Relaxed surfaces of Mg2WO5 (Cmcm)

Miller indices refer to the conventional cell with roughly a = 3.9 Å, b = 10.2 Å, c = 10.2 Å. A slab's termination, or an adsorbate's site, needn't be the most stable one. Unless it was free, the lattice is the bulk crystal's, which may come from another functional.

A (001) slab (8 Mg, 20 O and 4 W atoms), relaxed in r2SCAN:
32
Lattice="3.8038 0 0 1.9019 5.0304 0 0 0 33.5997" pbc="T T F"
O 1.902 4.112 7.678
Mg 3.804 0.904 8.33
O 1.902 1.479 8.282
W 1.902 3.161 9.182
O 3.804 2.811 9.338
O 1.902 4.807 10.169
O 1.902 2.241 11.006
Mg 3.804 1.577 11.256
Mg 1.902 3.691 12.397
O 3.804 3.144 12.859
O 3.804 0.541 12.969
W 3.804 1.825 14.311
O 1.902 2.168 14.336
O 3.804 0.442 15.528
O 3.804 3.019 15.877
Mg 1.902 3.605 16.237
Mg 3.804 1.425 17.362
O 1.902 2.011 17.722
O 1.902 4.588 18.072
O 3.804 2.863 19.264
W 1.902 3.205 19.289
O 1.902 4.489 20.631
O 1.902 1.887 20.741
Mg 3.804 1.34 21.203
Mg 1.902 3.453 22.344
O 3.804 2.789 22.594
O 3.804 0.223 23.431
O 1.902 2.22 24.261
W 3.804 1.87 24.417
O 3.804 3.551 25.318
Mg 1.902 4.126 25.27
O 3.804 0.918 25.922

A (010) slab (12 Mg, 30 O and 6 W atoms), relaxed in r2SCAN:
48
Lattice="3.8038 0 0 0 10.006 0 0 0 28.9333" pbc="T T F"
O 0 1.145 7.367
O 0 3.857 7.367
W 0 2.501 8.511
Mg 0 5.473 8.54
Mg 0 9.536 8.54
O 1.902 6.02 8.805
O 1.902 8.989 8.805
O 1.902 2.501 9.008
O 0 7.504 9.777
O 0 0.96 9.971
O 0 4.043 9.971
W 1.902 7.504 10.135
Mg 1.902 0.723 10.549
Mg 1.902 4.28 10.549
O 1.902 6.21 11.429
O 1.902 8.799 11.429
O 1.902 1.258 12.462
O 1.902 3.745 12.462
Mg 1.902 5.576 13.349
Mg 1.902 9.433 13.349
W 1.902 2.501 13.817
O 0 5.939 13.92
O 0 9.07 13.92
O 0 2.501 14.221
O 1.902 7.504 14.712
O 1.902 0.936 15.013
O 1.902 4.067 15.013
W 0 7.504 15.116
Mg 0 0.573 15.584
Mg 0 4.43 15.584
O 0 6.261 16.471
O 0 8.748 16.471
O 0 1.207 17.504
O 0 3.796 17.504
Mg 0 5.726 18.384
Mg 0 9.283 18.384
W 0 2.501 18.798
O 1.902 5.963 18.962
O 1.902 9.046 18.962
O 1.902 2.501 19.156
O 0 7.504 19.926
O 0 1.017 20.128
O 0 3.986 20.128
Mg 1.902 0.47 20.393
Mg 1.902 4.533 20.393
W 1.902 7.504 20.422
O 1.902 6.148 21.566
O 1.902 8.86 21.566

A (110) slab (12 Mg, 30 O and 6 W atoms), relaxed in r2SCAN:
48
Lattice="5.3779 0 0 0 10.006 0 0 0 23.9872" pbc="T T F"
O 1.479 1.047 7.389
O 1.479 3.956 7.389
O 1.815 7.504 7.455
Mg 2.819 5.546 7.994
Mg 2.819 9.463 7.994
W 2.404 2.501 8.099
O 3.796 1.242 8.261
O 3.796 3.761 8.261
O 4.662 6.248 8.312
O 4.662 8.761 8.312
W 0.573 7.504 8.769
Mg 0.111 0.562 8.916
Mg 0.111 4.441 8.916
O 1.536 5.9 9.49
O 1.536 9.109 9.49
O 1.538 2.501 9.665
O 0.054 7.504 10.809
O 5.271 0.993 10.95
O 5.271 4.01 10.95
Mg 1.357 5.557 11.47
Mg 1.357 9.451 11.47
W 0.953 2.501 11.648
O 2.232 1.232 12.004
O 2.232 3.771 12.004
O 3.144 6.235 11.983
O 3.144 8.774 11.983
W 4.422 7.504 12.339
Mg 4.018 0.554 12.517
Mg 4.018 4.449 12.517
O 0.104 5.996 13.037
O 0.104 9.013 13.037
O 5.321 2.501 13.178
O 3.837 7.504 14.322
O 3.839 0.897 14.497
O 3.839 4.106 14.497
Mg 5.264 5.565 15.071
Mg 5.264 9.444 15.071
W 4.802 2.501 15.218
O 0.713 1.245 15.676
O 0.713 3.758 15.676
O 1.579 6.245 15.726
O 1.579 8.764 15.726
W 2.971 7.504 15.888
Mg 2.556 0.543 15.993
Mg 2.556 4.46 15.993
O 3.56 2.501 16.532
O 3.896 6.05 16.598
O 3.896 8.959 16.598

A (100) slab (24 Mg, 60 O and 12 W atoms), relaxed in r2SCAN with the first 32 atoms held:
96
Lattice="10.006 0 0 0 10.0608 0 0 0 24.2495" pbc="T T F"
O 1.244 0.449 11.174
O 3.759 0.449 11.174
Mg 5.579 1.434 11.174
Mg 9.43 1.434 11.174
W 2.501 1.788 11.174
O 7.504 2.855 11.174
O 0.948 3.013 11.174
O 4.055 3.013 11.174
O 5.951 7.048 11.174
O 9.058 7.048 11.174
O 2.501 7.206 11.174
W 7.504 8.273 11.174
Mg 0.576 8.626 11.174
Mg 4.427 8.626 11.174
O 6.246 9.612 11.174
O 8.762 9.612 11.174
O 5.951 2.017 13.076
O 9.058 2.017 13.076
O 2.501 2.175 13.076
W 7.504 3.242 13.076
Mg 0.576 3.596 13.076
Mg 4.427 3.596 13.076
O 6.246 4.581 13.076
O 8.762 4.581 13.076
O 1.244 5.479 13.076
O 3.759 5.479 13.076
Mg 5.579 6.465 13.076
Mg 9.43 6.465 13.076
W 2.501 6.819 13.076
O 7.504 7.886 13.076
O 0.948 8.044 13.076
O 4.055 8.044 13.076
O 1.597 2.641 6.315
O 6.6 7.42 6.315
O 3.35 0.176 6.609
O 8.353 9.885 6.609
W 2.502 1.594 7.355
O 7.536 2.589 7.432
O 2.533 7.471 7.432
W 7.505 8.467 7.355
Mg 9.223 1.356 7.453
Mg 5.822 1.459 7.518
O 4.154 2.516 7.494
O 9.157 7.545 7.494
Mg 0.819 8.601 7.518
Mg 4.22 8.705 7.453
O 0.975 0.467 7.705
O 5.978 9.594 7.705
O 6.247 4.589 9.069
O 1.244 5.471 9.069
O 2.328 2.246 9.224
W 7.513 3.248 9.172
Mg 4.415 3.55 9.236
O 8.768 4.621 9.239
O 3.765 5.44 9.239
Mg 9.418 6.51 9.236
W 2.51 6.813 9.172
O 7.331 7.815 9.224
O 9.178 2.098 9.279
O 4.175 7.963 9.279
O 5.988 2.043 9.38
Mg 0.559 3.65 9.413
Mg 5.562 6.411 9.413
O 0.985 8.018 9.38
Mg 5.562 1.38 14.836
Mg 0.559 8.681 14.836
O 0.985 2.988 14.87
O 5.988 7.073 14.87
O 3.765 0.41 15.011
Mg 9.418 1.48 15.014
O 7.331 2.785 15.026
O 4.175 2.932 14.97
O 9.178 7.129 14.97
O 2.328 7.276 15.026
Mg 4.415 8.581 15.014
O 8.768 9.651 15.011
W 2.51 1.782 15.077
W 7.513 8.279 15.077
O 1.244 0.441 15.181
O 6.247 9.62 15.181
O 5.978 4.564 16.545
O 0.975 5.497 16.545
Mg 0.819 3.571 16.732
Mg 5.822 6.49 16.732
O 2.533 2.441 16.818
O 9.157 2.515 16.756
Mg 4.22 3.674 16.797
Mg 9.223 6.387 16.797
O 4.154 7.546 16.756
O 7.536 7.62 16.818
W 7.505 3.436 16.894
W 2.502 6.625 16.894
O 8.353 4.854 17.64
O 3.35 5.207 17.64
O 6.6 2.39 17.934
O 1.597 7.671 17.934
